Relaxed surfaces of Sr2AuPtC8 (P-6m2)

Miller indices refer to the conventional cell with roughly a = 4.9 Å, c = 8.8 Å. A slab's termination, or an adsorbate's site, needn't be the most stable one. Unless it was free, the lattice is the bulk crystal's, which may come from another functional.

A (0001) slab (2 Au, 16 C, 2 Pt and 4 Sr atoms), relaxed in r2SCAN with the first 11 atoms held:
24
Lattice="4.9097 0 0 -2.4548 4.2519 0 0 0 30.3149" pbc="T T F"
C 1.231 0.71 13.839
C 3.679 0.71 13.839
C 0 1.421 13.839
C 2.455 1.417 13.839
C 0 2.835 13.839
C 2.455 2.831 13.839
C -1.224 3.542 13.839
C 1.224 3.542 13.839
Sr 0 0 16.476
Pt 2.455 1.417 18.227
Au 0 2.835 18.227
Sr 0 0 7.753
Pt 2.455 1.417 9.362
Au 0 2.835 9.415
Sr 0 0 11.219
Sr 0 0 19.971
C 2.455 1.417 22.643
C 0 2.835 22.641
C 1.228 0.709 22.66
C 3.681 0.709 22.66
C 0 1.418 22.659
C 2.455 2.833 22.66
C -1.226 3.543 22.659
C 1.226 3.543 22.659

A (10-12) slab (4 Au, 32 C, 4 Pt and 8 Sr atoms), relaxed in r2SCAN with the first 16 atoms held:
48
Lattice="4.9097 0 0 0 12.2198 0 0 0 26.9983" pbc="T T F"
C 1.231 6.796 11.462
C 3.679 6.796 11.462
C 1.23 5.808 12.483
C 3.679 5.808 12.483
C 0 5.313 12.993
C 2.455 5.316 12.99
Au 0 11.426 12.99
Sr 2.455 1.45 13.191
Sr 0 8.195 13.807
C 0 4.329 14.008
C 2.455 4.332 14.006
Pt 2.455 10.439 14.008
C 1.224 3.838 14.516
C 3.685 3.838 14.516
C 1.224 2.849 15.536
C 3.685 2.849 15.536
Sr 0 0.919 7.957
Pt 2.455 3.466 8.154
C 2.455 10.649 8.228
C 0 10.624 8.255
C 1.231 9.987 8.571
C 3.679 9.987 8.571
C 1.229 8.798 9.417
C 3.68 8.798 9.417
Sr 0 4.154 9.881
C 0 8.283 9.907
C 2.455 8.271 9.904
Au 2.455 1.881 10.227
C 0 7.272 10.923
C 2.455 7.288 10.943
Sr 2.455 11.047 10.888
Pt 0 1.193 11.099
Au 2.455 8.479 15.888
C 0 2.357 16.055
C 2.455 2.371 16.075
Sr 0 10.768 16.121
Sr 2.455 5.507 16.845
Pt 0 7.697 16.767
C 0 1.369 17.088
C 2.455 1.358 17.087
C 1.225 0.843 17.575
C 3.685 0.843 17.575
C 1.223 11.879 18.429
C 3.687 11.879 18.429
C 0 11.223 18.782
C 2.455 11.251 18.752
Au 0 6.113 18.931
Sr 2.455 8.772 19.056

A (11-23) slab (6 Au, 48 C, 6 Pt and 12 Sr atoms), relaxed in r2SCAN with the first 30 atoms held:
72
Lattice="8.5038 0 0 4.2519 11.4562 0 0 0 27.0541" pbc="T T F"
Sr 4.252 10.319 11.461
C 2.835 6.722 11.647
C 5.669 6.722 11.647
C 7.083 6.722 11.647
C 9.925 6.722 11.647
Sr 4.252 3.125 11.832
Au 2.835 0.205 12.587
Pt 5.669 0.205 12.587
C 3.542 5.935 12.585
C 4.962 5.935 12.584
C 7.793 5.931 12.589
C 9.214 5.931 12.589
Sr 8.504 8.741 13.341
C 2.831 5.144 13.527
C 5.673 5.144 13.527
C 7.087 5.144 13.527
C 9.921 5.144 13.527
Sr 8.504 1.547 13.713
C 3.542 4.353 14.47
C 4.962 4.353 14.47
C 7.793 4.357 14.465
C 9.214 4.357 14.465
Pt 5.669 10.083 14.467
Au 11.338 10.083 14.467
Sr 4.252 7.163 15.222
C 1.421 3.566 15.407
C 2.835 3.566 15.407
C 5.669 3.566 15.407
C 7.083 3.566 15.407
Sr 8.504 11.425 15.593
Sr 8.536 1.004 8.053
C 7.055 10.148 8.17
C 9.959 10.147 8.175
C 5.725 10.222 8.202
C 11.287 10.235 8.219
C 7.797 9.143 8.842
C 9.215 9.142 8.843
C 3.539 9.223 8.895
C 4.969 9.22 8.892
Au 2.844 3.259 9.065
Pt 5.605 3.191 9.21
Sr 4.272 0.432 9.549
C 7.086 8.304 9.745
C 9.924 8.303 9.746
C 5.666 8.319 9.753
C 11.345 8.319 9.752
Sr 8.399 4.424 10.171
C 3.545 7.499 10.686
C 4.96 7.499 10.686
C 7.793 7.485 10.671
C 9.216 7.486 10.671
Au 7.088 1.694 10.865
Pt 1.408 1.757 10.859
Pt 9.925 8.632 16.242
Au 7.113 8.664 16.228
C 3.54 2.767 16.367
C 4.964 2.769 16.366
C 7.788 2.798 16.398
C 9.221 2.796 16.396
Sr 8.42 5.986 16.963
C 2.853 1.923 17.291
C 5.651 1.934 17.295
C 1.438 1.981 17.323
C 7.066 1.984 17.325
Sr 4.357 10.09 17.356
Pt 5.555 7.307 17.886
C 3.573 0.925 18.023
C 4.936 0.942 18.033
Au 2.863 7.31 18.085
C 0.644 1.169 18.161
C 7.858 1.163 18.153
Sr 8.666 9.955 18.785

A (10-13) slab (5 Au, 40 C, 5 Pt and 10 Sr atoms), relaxed in r2SCAN with the first 24 atoms held:
60
Lattice="4.9097 0 0 2.4548 15.4828 0 0 0 26.6504" pbc="T T F"
Sr 4.91 3.48 11.153
Pt 4.91 0.152 11.317
C 3.685 7.892 11.318
C 6.134 7.892 11.318
C 2.455 7.306 11.721
C 4.91 7.309 11.719
C 2.455 6.142 12.522
C 4.91 6.144 12.52
C 1.231 5.559 12.922
C 3.679 5.559 12.922
Au 2.455 13.299 12.923
Sr 2.455 9.971 13.087
Sr 4.91 15.46 13.563
C 1.23 4.389 13.728
C 3.679 4.389 13.728
Pt 4.91 12.131 13.727
C 2.455 3.806 14.128
C 4.91 3.803 14.131
C 2.455 2.641 14.93
C 4.91 2.639 14.932
C 1.224 2.056 15.332
C 3.685 2.056 15.332
Au 4.91 9.796 15.333
Sr 4.91 6.468 15.497
C 2.455 13.48 8.128
C 4.91 13.497 8.101
Sr 4.91 0.556 8.32
C 3.685 12.781 8.304
C 6.135 12.781 8.304
Au 4.91 4.443 8.357
C 3.684 11.438 8.879
C 6.136 11.438 8.879
Pt 2.455 3.362 9.024
Sr 2.455 6.287 9.067
C 2.455 10.824 9.243
C 4.91 10.814 9.236
C 2.455 9.618 10.021
C 4.91 9.62 10.031
C 3.685 9.038 10.445
C 6.135 9.038 10.445
Au 2.455 1.248 10.691
Sr 4.91 13.434 10.755
Pt 2.455 8.801 15.933
Sr 2.455 11.984 15.902
C 1.225 0.906 16.199
C 3.685 0.906 16.199
C 2.455 0.326 16.624
C 4.91 0.322 16.611
C 2.455 14.614 17.412
C 4.91 14.605 17.404
Sr 2.455 3.712 17.674
Au 2.455 6.804 17.764
C 3.681 13.992 17.772
C 6.138 13.992 17.772
Pt 4.91 5.464 18.121
Sr 4.91 9.363 18.397
C 3.68 12.652 18.354
C 6.14 12.652 18.354
C 4.91 11.949 18.528
C 2.455 11.94 18.571

A (11-22) slab (5 Au, 40 C, 5 Pt and 10 Sr atoms), relaxed in r2SCAN:
60
Lattice="8.5038 0 0 0 10.0556 0 0 0 26.1173" pbc="T T F"
C 0.621 8.309 7.834
C 7.888 8.308 7.832
Sr 4.263 0.017 8.368
C 7.001 7.743 8.782
C 1.509 7.754 8.789
C 5.633 7.937 8.882
C 2.876 7.951 8.891
Au 7.176 2.488 9.09
Pt 1.363 2.385 9.297
C 0.713 6.993 9.761
C 7.797 6.988 9.757
Sr 4.135 3.851 9.912
C 3.526 7.161 9.858
C 4.983 7.151 9.851
Sr 0.014 9.849 10.15
C 7.096 6.391 10.847
C 1.413 6.4 10.853
C 2.831 6.421 10.865
C 5.677 6.404 10.856
Pt 5.639 1.369 10.998
Au 2.899 1.229 11.159
Sr 0.011 2.901 11.921
C 0.708 5.811 11.94
C 4.968 5.807 11.948
C 7.8 5.806 11.938
C 3.541 5.817 11.954
Sr 4.323 8.674 12.208
Pt 1.224 0.233 13.059
Au 7.033 0.233 13.059
C 1.424 5.261 13.059
C 2.831 5.261 13.059
C 5.678 5.261 13.059
C 7.083 5.261 13.059
Sr 4.323 1.849 13.909
C 0.708 4.712 14.177
C 3.541 4.705 14.163
C 4.968 4.715 14.169
C 7.8 4.716 14.18
Sr 0.011 7.621 14.196
Au 2.899 9.294 14.958
Pt 5.639 9.154 15.119
C 1.413 4.122 15.265
C 2.831 4.101 15.252
C 5.677 4.119 15.262
C 7.096 4.132 15.27
Sr 0.014 0.673 15.967
Sr 4.135 6.671 16.205
C 3.526 3.361 16.259
C 4.983 3.371 16.266
C 0.713 3.529 16.357
C 7.797 3.534 16.36
Pt 1.363 8.137 16.82
Au 7.176 8.035 17.027
C 2.876 2.571 17.226
C 5.633 2.585 17.236
C 1.509 2.768 17.329
C 7.001 2.779 17.335
Sr 4.263 0.45 17.749
C 0.621 2.213 18.283
C 7.888 2.214 18.285

A (10-11) slab (3 Au, 24 C, 3 Pt and 6 Sr atoms), relaxed in r2SCAN with the first 12 atoms held:
36
Lattice="4.9097 0 0 2.4548 9.7513 0 0 0 25.6038" pbc="T T F"
Pt 2.455 0.859 11.526
C 3.685 5.734 11.528
C 6.134 5.734 11.528
Sr 2.455 8.416 12.038
C 2.455 5.424 12.167
C 4.91 5.425 12.164
C 2.455 4.807 13.44
C 4.91 4.809 13.437
Sr 4.91 1.817 13.566
C 1.231 4.499 14.076
C 3.679 4.499 14.076
Au 4.91 9.374 14.077
Sr 2.455 0.674 7.597
C 3.687 8.228 8.039
C 6.133 8.228 8.039
Pt 4.91 2.725 8.229
C 2.455 7.706 8.518
C 4.91 7.695 8.545
C 2.455 6.771 9.634
C 4.91 6.788 9.666
Sr 2.455 3.565 9.848
C 3.685 6.399 10.255
C 6.135 6.399 10.255
Au 4.91 1.377 10.486
Pt 2.455 8.771 15.057
C 1.23 3.852 15.357
C 3.68 3.852 15.357
Sr 4.91 6.675 15.592
C 2.455 3.477 15.953
C 4.91 3.492 15.983
C 2.455 2.595 17.094
C 4.91 2.579 17.115
Au 2.455 7.52 17.467
C 1.231 2.069 17.604
C 3.679 2.069 17.604
Sr 4.91 9.654 17.98

A (11-23) slab (6 Au, 48 C, 6 Pt and 12 Sr atoms), relaxed in r2SCAN with the first 24 atoms held:
72
Lattice="8.5038 0 0 4.2519 11.4562 0 0 0 25.9305" pbc="T T F"
Sr 4.252 10.319 11.461
C 2.835 6.722 11.647
C 5.669 6.722 11.647
C 7.083 6.722 11.647
C 9.925 6.722 11.647
Sr 4.252 3.125 11.832
Au 2.835 0.205 12.587
Pt 5.669 0.205 12.587
C 3.542 5.935 12.585
C 4.962 5.935 12.584
C 7.793 5.931 12.589
C 9.214 5.931 12.589
Sr 8.504 8.741 13.341
C 2.831 5.144 13.527
C 5.673 5.144 13.527
C 7.087 5.144 13.527
C 9.921 5.144 13.527
Sr 8.504 1.547 13.713
C 3.542 4.353 14.47
C 4.962 4.353 14.47
C 7.793 4.357 14.465
C 9.214 4.357 14.465
Pt 5.669 10.083 14.467
Au 11.338 10.083 14.467
Sr 8.579 0.972 8.05
C 7.06 10.142 8.146
C 5.718 10.176 8.138
C 9.956 10.148 8.163
C 11.295 10.211 8.183
Sr 4.366 5.915 8.502
C 7.798 9.117 8.799
C 9.217 9.12 8.804
C 3.537 9.181 8.836
C 4.972 9.171 8.826
Au 2.74 3.356 9.066
Pt 5.623 3.376 9.193
Sr 4.256 0.429 9.499
C 5.673 8.297 9.724
C 7.093 8.274 9.71
C 9.919 8.278 9.717
C 11.339 8.295 9.722
Sr 8.421 4.449 10.184
C 3.543 7.511 10.694
C 4.963 7.518 10.701
C 7.797 7.481 10.665
C 9.214 7.484 10.666
Pt 1.372 1.739 10.84
Au 7.088 1.71 10.838
Sr 4.263 7.346 14.967
C 1.423 3.587 15.432
C 2.837 3.582 15.432
C 5.665 3.585 15.435
C 7.079 3.587 15.433
Sr 8.536 11.413 15.681
Pt 9.892 8.49 16.062
Au 7.101 8.577 16.177
C 3.537 2.819 16.414
C 4.964 2.824 16.418
C 7.79 2.774 16.37
C 9.217 2.771 16.368
Sr 8.342 5.88 17.047
C 1.394 1.879 17.237
C 7.107 1.888 17.244
C 2.803 1.981 17.316
C 5.698 1.991 17.324
Au 2.835 6.834 17.641
Pt 5.508 6.979 17.565
Sr 4.229 9.808 17.731
C 0.678 0.828 17.853
C 7.82 0.835 17.86
C 3.62 1.194 18.145
C 4.883 1.199 18.15
